Relaxed surfaces of LuP3Zn2Cu2 (R-3m)

Miller indices refer to the conventional cell with roughly a = 3.9 Å, c = 30.1 Å. A slab's termination, or an adsorbate's site, needn't be the most stable one. Unless it was free, the lattice is the bulk crystal's, which may come from another functional.

A (10-14) slab (8 Cu, 4 Lu, 12 P and 8 Zn atoms), relaxed in r2SCAN:
32
Lattice="3.9158 0 0 0 10.8646 0 0 0 26.7692" pbc="T T F"
Cu 0 5.01 8.22
P 1.958 6.189 8.278
Zn 1.958 1.337 8.614
P 0 2.703 8.638
Lu 0 7.957 8.866
P 1.958 9.934 9
Zn 1.958 4.121 9.482
Cu 0 10.681 10
Cu 1.958 6.516 10.68
Zn 0 2.533 11.064
P 0 7.492 11.52
P 1.958 3.948 11.885
Lu 1.958 9.43 11.877
P 0 0.49 12.208
Zn 0 5.325 12.403
Cu 1.958 1.623 12.89
Cu 0 7.83 13.879
Zn 1.958 4.128 14.366
P 1.958 8.963 14.561
Lu 0 0.024 14.892
P 0 5.506 14.884
P 1.958 1.962 15.25
Zn 1.958 6.92 15.705
Cu 0 2.937 16.09
Cu 1.958 9.637 16.769
Zn 0 5.332 17.287
P 0 10.383 17.769
Lu 1.958 1.497 17.903
P 1.958 6.75 18.131
Zn 0 8.116 18.155
P 0 3.264 18.492
Cu 1.958 4.443 18.549

A (10-17) slab (16 Cu, 8 Lu, 24 P and 16 Zn atoms), relaxed in r2SCAN:
64
Lattice="7.8316 0 0 -1.9579 12.6573 0 0 0 25.8273" pbc="T T F"
P -0.001 11.595 7.595
Zn 5.925 10.439 8.095
Zn 1.908 10.452 8.097
P 5.839 8.165 8.849
P 1.993 8.175 8.861
P 1.956 4.345 9.049
P 5.877 4.375 9.044
Lu 0.006 6.263 9.132
Lu 3.911 6.26 9.144
Cu -0.017 3.202 9.181
Cu 3.934 3.208 9.179
Cu 3.914 9.49 9.197
Cu 0 9.281 9.369
Zn 3.923 12.017 9.525
Zn -0.001 12.254 9.808
P -0.121 1.005 10.162
P 4.04 1.004 10.161
Zn 1.959 2.311 10.401
Zn 5.875 2.565 10.664
Cu 1.959 5.14 11.307
Cu 5.875 5.184 11.31
P 0.001 10.409 11.438
P 3.91 10.381 11.431
Lu 1.967 8.418 11.613
Lu 5.863 8.419 11.613
P 0.007 6.439 11.792
P 3.911 6.439 11.803
Cu 5.855 11.522 11.935
Cu 1.972 11.568 11.894
Zn -0.069 1.634 12.497
Zn 3.985 1.644 12.497
P 1.957 3.064 12.794
P 5.875 3.234 13.034
Zn 0.069 4.663 13.33
Zn 3.846 4.653 13.33
Cu 0.019 7.432 13.893
Cu 3.901 7.387 13.934
P 1.963 12.515 14.024
P 5.867 12.515 14.035
Lu 0.011 10.535 14.214
Lu 3.906 10.536 14.214
P 5.873 8.545 14.389
P 1.964 8.573 14.397
Cu 1.957 1.113 14.517
Cu 5.873 1.157 14.52
Zn 1.957 3.732 15.163
Zn 5.872 3.986 15.427
P 0.121 5.292 15.665
P 3.792 5.293 15.666
Zn 5.875 6.701 16.019
Zn 1.951 6.937 16.302
Cu 5.874 9.673 16.458
Cu 0.017 3.095 16.646
Cu 3.897 3.089 16.648
Cu 1.959 9.464 16.63
Lu 3.921 0.037 16.683
Lu 7.825 0.034 16.696
P 1.955 1.922 16.783
P 5.876 1.952 16.778
P 0.035 10.789 16.979
P 3.881 10.779 16.966
Zn -0.052 8.515 17.732
Zn 3.966 8.503 17.731
P 5.874 7.36 18.233
